Relaxed structures: P21/m Ta2Se3(10-1) on Fm-3m CaO(100)

1 cell of Ta2Se3(10-1) on 3 of CaO(100), with [010] along [011]; the film is strained by +2.6% and −0.8% in the plane and −0.7% along its normal. The learned potential PET-MAD placed the film on the substrate, for up to three pairs of terminations. DFT then relaxed up to 6 Å on each side of the interface, with the rest of the substrate held and the rest of the film rigid, and the same atoms of each slab alone.

The interface (24 Ca, 24 O, 12 Se and 8 Ta atoms), relaxed in r2SCAN+rVV10:
68
Lattice="3.3892 0 0 0 10.1675 0 0 0 43.2" pbc="T T F"
Ca 1.695 1.692 7.09
O 3.389 3.386 7.12
Ca 1.695 5.081 7.09
O 3.389 6.775 7.12
Ca 1.695 8.47 7.09
O 3.389 10.165 7.12
O 1.694 1.694 9.465
Ca 0.001 3.388 9.455
O 1.694 5.084 9.465
Ca 0.001 6.777 9.455
O 1.694 8.473 9.465
Ca 0.001 10.166 9.455
O 0 0 11.847
Ca 1.695 1.695 11.847
O 0 3.389 11.847
Ca 1.695 5.084 11.847
O 0 6.778 11.847
Ca 1.695 8.473 11.847
Ca 0 0 14.244
O 1.695 1.695 14.244
Ca 0 3.389 14.244
O 1.695 5.084 14.244
Ca 0 6.778 14.244
O 1.695 8.473 14.244
O 0 0 16.64
Ca 1.695 1.695 16.64
O 0 3.389 16.64
Ca 1.695 5.084 16.64
O 0 6.778 16.64
Ca 1.695 8.473 16.64
Ca 0 0 19.037
O 1.695 1.695 19.037
Ca 0 3.389 19.037
O 1.695 5.084 19.037
Ca 0 6.778 19.037
O 1.695 8.473 19.037
O 0 0.027 21.432
Ca 1.694 1.704 21.44
O 0 3.37 21.45
Ca 1.694 5.086 21.424
O 0 6.778 21.418
Ca 1.694 8.47 21.41
O 1.694 5.08 23.724
O 1.694 8.484 23.698
Ca 3.389 3.422 23.829
Ca 3.389 6.784 23.788
Ca 0 10.147 23.781
O 1.694 1.712 23.909
Se 1.689 6.805 26.619
Se 3.383 10.007 26.739
Se 3.384 3.722 26.983
Ta 1.689 1.806 27.41
Ta 1.689 8.674 28.328
Ta 3.383 6.13 28.445
Ta 3.383 2.815 29.444
Se 1.688 0.914 29.809
Se 3.383 8.043 30.112
Se 1.689 4.817 30.164
Se 3.382 2.674 32.542
Se 1.687 9.656 32.631
Se 3.384 6.667 32.849
Ta 1.689 4.719 33.152
Ta 1.686 1.408 34.284
Ta 3.38 9.033 34.418
Ta 3.379 5.728 35.177
Se 1.686 3.864 35.668
Se 1.688 7.636 35.967
Se 3.38 0.786 36.107

The strained slab of P21/m Ta2Se3(10-1) alone (12 Se and 8 Ta atoms), relaxed in r2SCAN+rVV10:
20
Lattice="3.3892 0 0 0 10.1675 0 0 0 23.04" pbc="T T F"
Se 1.684 6.814 6.7
Se 3.378 10.107 6.824
Se 3.379 3.717 7.21
Ta 1.684 1.821 7.689
Ta 1.683 8.703 8.411
Ta 3.379 6.192 8.554
Ta 3.378 2.86 9.704
Se 1.684 0.932 10.046
Se 3.378 8.11 10.216
Se 1.684 4.893 10.325
Se 3.381 2.739 12.695
Se 1.686 9.721 12.784
Se 3.383 6.732 13.003
Ta 1.688 4.784 13.305
Ta 1.685 1.473 14.438
Ta 3.379 9.098 14.571
Ta 3.378 5.793 15.33
Se 1.685 3.929 15.821
Se 1.687 7.701 16.12
Se 3.379 0.851 16.26
